Relaxed surfaces of KTlRe2O8 (P-1)

Miller indices refer to the conventional cell with roughly a = 8.2 Å, b = 7.5 Å, c = 7.5 Å, alpha = 114.3°, beta = 90.0°, gamma = 90.0°. A slab's termination, or an adsorbate's site, needn't be the most stable one. Unless it was free, the lattice is the bulk crystal's, which may come from another functional.

A (01-1) slab (4 K, 32 O, 8 Re and 4 Tl atoms), relaxed in r2SCAN:
48
Lattice="8.1706 0 0 -0.0097 8.1734 0 0 0 27.078" pbc="T T F"
O 5.523 3.812 7.846
O 0.686 2.352 7.923
O 4.867 6.534 7.856
O 1.229 7.772 7.928
Tl 5.108 1.06 8.797
K 1.022 5.088 8.838
Re 0.986 0.983 8.919
Re 5.155 5.159 8.851
O 3.709 4.8 9.756
O 7.763 0.692 9.924
O 2.428 1.29 9.851
O 6.529 5.485 9.869
O 5.776 2.679 10.95
O 0.37 3.428 10.923
O 1.675 6.779 10.956
O 4.443 7.564 10.962
Re 7.17 3.056 11.916
Re 3.053 7.178 11.927
Tl 3.083 3.093 11.95
K 7.14 7.143 11.997
O 2.674 0.354 12.937
O 7.554 1.705 12.924
O 6.804 4.434 12.893
O 3.435 5.812 12.918
O 5.514 7.838 14.141
O 4.753 2.381 14.16
O 1.384 3.759 14.185
O 0.634 6.488 14.154
K 1.048 1.049 15.081
Tl 5.105 5.1 15.128
Re 5.135 1.015 15.151
Re 1.018 5.137 15.162
O 3.745 0.629 16.116
O 6.513 1.414 16.122
O 2.412 5.514 16.128
O 7.818 4.765 16.156
O 1.659 2.708 17.209
O 5.76 6.903 17.227
O 0.425 7.501 17.154
O 4.479 3.393 17.322
Re 3.033 3.034 18.227
K 7.166 3.105 18.24
Re 7.202 7.21 18.159
Tl 3.08 7.133 18.281
O 6.959 0.421 19.15
O 3.321 1.659 19.222
O 2.665 4.381 19.232
O 7.502 5.84 19.155

A (001) slab (4 K, 32 O, 8 Re and 4 Tl atoms), relaxed in r2SCAN:
48
Lattice="7.5307 0 0 -0.0199 8.1706 0 0 0 29.2506" pbc="T T F"
O 1.585 5.361 7.874
O 5.771 5.77 8.697
O 3.629 7.569 9.01
O 6.295 0.34 9.235
Tl 5.292 3.118 9.422
Re 1.449 5.016 9.535
Re 5.218 7.168 9.546
K 1.424 0.845 9.632
O 0.429 3.611 9.728
O 3.029 4.623 10.153
O 0.817 6.404 10.369
O 3.739 1.401 11.227
O 5.204 6.819 11.248
O 0.535 1.624 12.098
O 5.856 3.382 12.168
O 0.904 4.387 12.689
Re 3.667 1.003 12.91
Re 7.398 3.016 12.879
Tl 3.668 5.096 12.906
K 7.427 7.109 12.936
O 2.597 7.813 13.124
O 5.238 0.622 13.53
O 3.049 2.374 13.769
O 7.225 2.687 14.567
O 6.03 5.487 14.683
O 2.675 5.8 15.481
O 0.487 7.552 15.721
O 3.127 0.361 16.127
K 5.828 1.065 16.314
Tl 2.056 3.078 16.344
Re 2.057 7.17 16.34
Re 5.857 5.157 16.372
O 4.82 3.787 16.562
O 7.399 4.792 17.083
O 5.189 6.55 17.152
O 0.521 1.355 18.003
O 1.985 6.773 18.024
O 4.908 1.77 18.882
O 2.695 3.551 19.097
O 5.296 4.563 19.523
K 4.3 7.329 19.618
Re 0.506 1.006 19.705
Re 4.276 3.158 19.715
Tl 0.432 5.056 19.829
O 6.96 7.834 20.016
O 2.095 0.605 20.241
O 7.484 2.403 20.554
O 4.139 2.813 21.376

A (110) slab (4 K, 32 O, 8 Re and 4 Tl atoms), relaxed in r2SCAN:
48
Lattice="7.5412 0 0 3.092 10.6588 0 0 0 24.7699" pbc="T T F"
Tl 5.595 3.957 7.861
O 8.377 10.184 7.942
O 2.844 4.673 7.999
K 3.463 9.325 8.132
O 2.586 0.207 8.314
O 7.748 5.525 8.482
O 7.83 2.559 8.946
O 5.679 7.778 8.873
Re 4.154 0.237 9.028
Re 1.818 5.499 9.107
O 4.623 1.888 9.328
O 2.386 7.135 9.269
O 5.046 5.32 10.095
O 7.217 0.167 10.269
Re 5.628 6.94 10.374
Re 7.828 1.778 10.482
O 7.222 10.016 10.525
O 1.861 4.714 10.654
O 1.896 1.681 11.112
O 7.191 6.889 11.122
O 4.55 7.801 11.42
O 6.819 2.68 11.564
K 4.064 3.266 11.738
Tl 9.359 8.6 11.798
K 7.899 4.831 13.032
Tl 5.695 10.156 12.972
O 5.143 5.417 13.206
O 7.412 0.296 13.35
O 4.771 1.208 13.648
O 2.525 6.416 13.658
O 2.56 3.383 14.116
O 7.832 8.739 14.245
Re 4.134 6.319 14.288
Re 6.334 1.157 14.396
O 4.745 7.93 14.501
O 6.916 2.777 14.675
O 7.339 6.209 15.442
O 2.035 0.962 15.501
Re 2.603 2.598 15.663
Re 7.809 7.86 15.742
O 4.132 5.538 15.824
O 6.283 0.319 15.897
O 4.214 2.572 16.288
O 9.377 7.89 16.456
K 4.05 9.431 16.638
O 1.577 3.424 16.771
O 6.677 8.572 16.828
Tl 6.367 4.14 16.909

A (10-1) slab (4 K, 32 O, 8 Re and 4 Tl atoms), relaxed in r2SCAN:
48
Lattice="7.5307 0 0 3.0858 10.6754 0 0 0 24.7712" pbc="T T F"
O 6.977 0.906 7.896
Tl 8.321 3.409 7.897
O 4.807 6.282 8.015
K 6.105 8.715 8.073
O 3.465 3.849 8.441
O 8.723 9.157 8.357
O 3.542 0.691 8.888
O 8.858 6 8.899
Re 9.845 10.29 9.015
Re 4.59 4.972 9.113
O 6.123 4.173 9.338
O 3.846 9.507 9.263
O 1.367 1.983 10.106
O 6.72 7.235 10.245
Re 2.918 1.239 10.394
Re 8.302 6.549 10.437
O 6.172 0.237 10.526
O 4.007 5.557 10.637
O 3.978 2.397 11.127
O 9.371 7.752 11.08
O 5.842 10.547 11.443
O 8.254 5.193 11.514
Tl 6.72 2.753 11.786
K 4.491 8.121 11.755
K 2.999 4.384 13.016
Tl 8.301 9.752 12.985
O 1.649 1.959 13.328
O 6.768 7.312 13.257
O 3.513 10.108 13.645
O 5.651 4.754 13.692
O 3.484 6.948 14.134
O 5.764 1.593 14.245
Re 6.72 5.956 14.334
Re 1.487 0.59 14.377
O 8.302 5.27 14.526
O 6.124 10.522 14.665
O 8.898 8.332 15.434
O 3.645 2.998 15.508
Re 2.901 7.533 15.659
Re 5.176 2.216 15.756
O 0.863 1.139 15.883
O 6.164 6.505 15.872
O 4.026 8.656 16.33
O 6.299 3.349 16.414
K 1.386 3.79 16.698
O 2.684 6.223 16.756
O 4.959 0.924 16.875
Tl 6.701 9.096 16.874

A (010) slab (4 K, 32 O, 8 Re and 4 Tl atoms), relaxed in r2SCAN with the first 20 atoms held:
48
Lattice="7.5412 0 0 -0.0094 8.1706 0 0 0 29.2282" pbc="T T F"
O 6.954 2.669 12.285
O 2.039 1.697 12.662
K 4.775 1.048 12.872
Re 0.988 3.053 12.893
Re 4.781 5.162 12.865
K 0.994 7.167 12.885
O 3.73 6.518 13.095
O 6.356 5.546 13.473
O 4.178 3.766 13.693
O 7.067 0.63 14.642
O 0.901 3.408 14.586
O 3.892 0.389 15.428
O 1.659 6.849 15.66
O 4.241 5.818 16.082
Re 6.98 1.021 16.326
Tl 3.225 3.099 16.307
Tl 6.984 5.131 16.313
Re 3.229 7.209 16.294
O 5.968 2.411 16.537
O 1.008 1.381 16.96
O 2.689 0.807 7.903
O 6.922 0.355 8.692
O 4.691 6.848 9.01
O 7.294 5.781 9.292
Tl 6.347 3.011 9.441
Tl 2.48 5.246 9.486
Re 2.526 1.062 9.577
Re 6.291 7.175 9.565
O 1.415 2.38 9.822
O 4.073 1.532 10.22
O 1.954 7.768 10.346
O 4.861 4.795 11.172
O 6.272 7.572 11.255
O 1.596 4.451 12.065
O 6.32 7.834 17.182
O 1.753 4.85 18.008
O 3.147 7.612 17.976
O 6.054 4.381 18.964
O 3.853 2.573 19.159
K 1.585 1.148 19.645
O 6.465 1.596 19.579
K 5.542 7.001 19.622
Re 1.737 5.203 19.712
Re 5.426 2.98 19.783
O 0.705 6.57 20.012
O 3.332 5.58 20.25
O 1.166 3.815 20.555
O 5.286 3.303 21.45

A (1-10) slab (4 K, 32 O, 8 Re and 4 Tl atoms), relaxed in r2SCAN:
48
Lattice="7.5412 0 0 -3.1108 10.6815 0 0 0 24.7577" pbc="T T F"
Tl 1.916 2.381 7.864
O 0.498 4.844 7.923
O 2.861 10.193 8.03
K 4.131 7.743 8.136
O 4.622 1.945 8.399
O -0.808 7.284 8.428
O 4.661 5.045 8.866
O -0.63 10.534 8.943
Re 0.321 6.136 9.048
Re 5.738 0.836 9.106
O 1.864 6.909 9.249
O -0.274 1.638 9.347
O 2.493 3.726 10.087
O 4.763 9.305 10.261
Re 4.045 4.473 10.367
Re -1.203 9.997 10.478
O 5.126 0.265 10.627
O -0.219 5.522 10.58
O 5.126 3.331 11.093
O -0.146 8.788 11.131
O 3.883 5.834 11.424
O 1.841 0.675 11.55
K 0.297 3.014 11.738
Tl 2.536 8.37 11.801
K 4.143 1.406 13.02
Tl -1.207 6.732 12.956
O 2.599 3.746 13.208
O -2.554 9.267 13.334
O 1.475 6.314 13.627
O 6.856 1.089 13.665
O -0.686 4.156 14.131
O 1.548 9.58 14.178
Re 2.532 5.104 14.28
Re -2.716 10.629 14.391
O 4.108 5.797 14.496
O 1.947 0.695 14.671
O 4.714 2.783 15.411
O -0.535 8.192 15.508
Re 6.243 3.584 15.651
Re 1.008 8.965 15.71
O 1.959 4.567 15.815
O 4.21 10.057 15.891
O 2.137 7.818 16.33
O -0.183 2.475 16.359
K 4.739 7.359 16.622
O 6.009 4.908 16.728
O 0.831 10.258 16.835
Tl 2.523 2.039 16.893

A (21-1) slab (8 K, 64 O, 16 Re and 8 Tl atoms), relaxed in r2SCAN:
96
Lattice="8.1734 0 0 0.029 15.0557 0 0 0 29.2768" pbc="T T F"
O 5.338 3.257 7.881
O 5.39 10.557 7.867
O 5.93 14.798 8.662
O 5.751 7.356 8.793
O 7.641 12.593 8.976
O 7.489 5.171 9.066
O 0.484 0.145 9.228
O 0.332 7.786 9.321
Tl 3.122 6.772 9.448
Tl 0.926 2.959 9.46
Re 5.038 10.479 9.531
Re 7.296 14.195 9.515
Re 5.115 3.041 9.554
Re 7.138 6.762 9.631
K 3.244 14.375 9.59
K 0.887 10.414 9.673
O 3.81 1.92 9.785
O 3.635 9.462 9.754
O 4.627 12.079 10.081
O 6.587 2.435 10.28
O 4.661 4.564 10.265
O 6.427 9.894 10.397
O 1.415 5.278 11.224
O 1.51 12.804 11.234
O 6.924 14.184 11.215
O 6.798 6.73 11.333
O 1.697 2.151 12.013
O 1.686 9.553 12.117
O 3.473 7.353 12.212
O 3.46 14.999 12.283
O 4.436 2.538 12.722
O 4.451 9.952 12.679
Tl 7.147 1.445 12.904
Re 3.05 1.516 12.897
Re 1.045 5.23 12.916
Re 3.092 8.904 12.891
Re 1.079 12.705 12.909
Tl 5.15 12.735 12.89
K 5.131 5.212 12.959
K 7.148 8.967 12.973
O 7.878 11.667 13.093
O 7.823 4.234 13.157
O 0.715 6.823 13.509
O 0.706 14.267 13.555
O 2.406 4.591 13.774
O 2.428 12.063 13.784
O 2.625 1.42 14.57
O 2.79 8.766 14.589
O 5.403 0.073 14.688
O 5.568 7.419 14.706
O 5.787 4.248 15.503
O 5.794 11.832 15.493
O 7.516 9.628 15.722
O 7.478 2.016 15.768
O 0.37 4.605 16.12
O 0.344 12.227 16.184
K 3.061 3.627 16.317
K 1.074 14.928 16.304
Re 7.148 3.609 16.36
Re 5.142 7.323 16.38
Tl 1.045 7.393 16.373
Tl 3.072 11.159 16.387
Re 7.143 11.189 16.368
Re 5.13 14.99 16.385
O 3.757 6.301 16.555
O 3.771 13.942 16.598
O 4.762 8.895 16.994
O 4.72 1.486 17.065
O 6.536 14.342 17.159
O 6.496 6.688 17.264
O 1.394 2.109 17.944
O 6.712 11.091 18.043
O 6.778 3.561 18.053
O 1.298 9.711 18.062
O 1.795 14.001 18.88
O 3.532 4.275 19.012
O 1.606 6.404 18.996
O 3.595 11.815 19.196
O 4.383 6.919 19.492
O 4.587 14.433 19.523
Re 1.055 2.077 19.646
K 7.335 13.481 19.603
Re 3.078 5.797 19.722
K 4.978 9.52 19.686
Re 3.184 13.415 19.746
Tl 5.07 2.066 19.829
Tl 7.267 5.879 19.817
Re 0.926 9.7 19.762
O 7.861 1.053 19.956
O 7.708 8.694 20.049
O 0.704 3.668 20.211
O 0.581 11.301 20.301
O 2.442 1.482 20.484
O 2.292 9.097 20.615
O 2.855 5.582 21.396
O 2.832 13.338 21.41

A (101) slab (4 K, 32 O, 8 Re and 4 Tl atoms), relaxed in r2SCAN:
48
Lattice="7.5307 0 0 -3.1256 10.6771 0 0 0 24.7667" pbc="T T F"
Tl 3.6 3.122 7.889
O 3.268 7.606 7.909
O 0.871 2.375 8.012
K -1.639 8.455 8.079
O 0.578 6.925 8.333
O 5.756 1.531 8.459
O 5.836 4.573 8.899
O 0.554 9.953 8.9
Re 2.16 6.888 9.017
Re -0.176 1.562 9.112
O 2.635 5.231 9.291
O -2.736 10.609 9.309
O 3.078 1.727 10.137
O 5.199 6.97 10.217
Re 3.642 0.099 10.409
Re 5.831 5.369 10.428
O 2.176 7.751 10.52
O -0.168 2.377 10.645
O 5.21 0.135 11.14
O -0.089 5.485 11.057
O 4.848 4.457 11.525
O -0.573 9.922 11.451
K 4.277 9.176 11.742
Tl 2.057 3.821 11.787
K 5.913 2.266 13.024
Tl 0.602 7.62 12.979
O 5.341 6.985 13.242
O 3.231 1.52 13.315
O 0.574 0.63 13.626
O 2.748 5.957 13.709
O 2.826 9.065 14.121
O 0.482 3.691 14.247
Re 4.358 6.073 14.339
Re 2.143 0.666 14.357
O 4.99 4.471 14.55
O -0.419 9.714 14.63
O 5.394 0.833 15.457
O 0.024 6.211 15.476
Re 0.498 4.554 15.75
Re 2.834 9.879 15.655
O 2.105 1.489 15.867
O 4.354 6.869 15.868
O 4.433 9.911 16.308
O 2.081 4.517 16.434
K 4.297 2.987 16.688
O 1.788 9.067 16.755
O -0.61 3.836 16.858
Tl -0.942 8.32 16.877

A (2-11) slab (8 K, 64 O, 16 Re and 8 Tl atoms), relaxed in r2SCAN:
96
Lattice="8.1734 0 0 -0.0097 15.085 0 0 0 29.296" pbc="T T F"
O 4.906 3.215 7.847
O 4.817 10.856 7.922
O 4.443 6.641 8.728
O 4.365 14.208 8.739
O 2.727 8.834 9.001
O 2.621 1.297 9.084
O 1.678 6.231 9.277
O 1.626 13.747 9.289
Re 5.205 3.414 9.512
Tl 1.133 11.037 9.497
Tl 7.027 14.693 9.452
K 7.069 7.126 9.605
Re 3.064 7.24 9.568
Re 5.101 10.973 9.596
Re 2.988 14.782 9.603
K 1.179 3.518 9.656
O 6.601 4.44 9.697
O 6.416 12.087 9.846
O 5.572 1.853 10.197
O 5.595 9.417 10.195
O 3.798 4.082 10.284
O 3.651 11.519 10.403
O 0.623 8.65 11.189
O 0.571 1.146 11.286
O 3.421 7.285 11.27
O 3.347 14.764 11.303
O 0.355 11.863 12.049
O 0.359 4.37 12.091
O 6.759 14.064 12.204
O 6.759 6.559 12.313
O 5.786 3.945 12.667
O 5.769 11.472 12.717
Tl 5.09 1.197 12.949
Tl 3.084 4.988 12.936
Re 7.145 4.986 12.924
Re 0.991 8.753 12.88
K 5.085 8.756 12.931
Re 7.144 12.509 12.872
Re 0.99 1.196 12.965
K 3.05 12.514 12.963
O 2.359 9.788 13.109
O 2.382 2.207 13.166
O 1.348 7.183 13.52
O 1.337 14.697 13.566
O 7.782 9.378 13.712
O 7.826 1.846 13.852
O 7.483 5.045 14.62
O 7.519 12.666 14.552
O 4.738 6.482 14.676
O 4.693 13.946 14.744
O 4.396 9.681 15.444
O 4.439 2.149 15.584
O 2.701 11.915 15.73
O 2.7 4.344 15.776
O 1.666 9.32 16.13
O 1.689 1.739 16.187
Re 3.058 10.331 16.331
Tl 7.132 10.33 16.347
K 0.988 14.098 16.333
Re 3.057 2.774 16.416
K 7.136 2.771 16.365
Tl 0.964 6.539 16.36
Re 5.076 6.542 16.372
Re 5.068 14.103 16.424
O 6.453 0.055 16.579
O 6.435 7.582 16.628
O 5.463 4.968 16.983
O 5.453 12.548 17.092
O 3.689 7.158 17.205
O 3.683 14.749 17.247
O 0.627 4.242 18.026
O 3.477 10.381 18.01
O 0.691 11.848 17.993
O 3.425 2.877 18.107
O 0.397 0.008 18.893
O 0.25 7.445 19.012
O 6.626 2.11 19.101
O 6.649 9.674 19.099
O 5.796 14.525 19.45
O 5.62 7.087 19.599
K 2.869 8.009 19.64
Re 7.12 0.554 19.7
Re 0.984 4.287 19.728
K 5.153 4.401 19.691
Re 1.051 11.831 19.693
Tl 2.915 0.49 19.799
Re 7.016 8.113 19.784
Tl 5.185 11.919 19.844
O 2.37 5.296 20.019
O 2.412 12.865 20.006
O 1.427 10.231 20.212
O 1.321 2.693 20.295
O 7.779 4.886 20.568
O 7.847 12.404 20.557
O 7.404 0.672 21.374
O 7.315 8.312 21.449
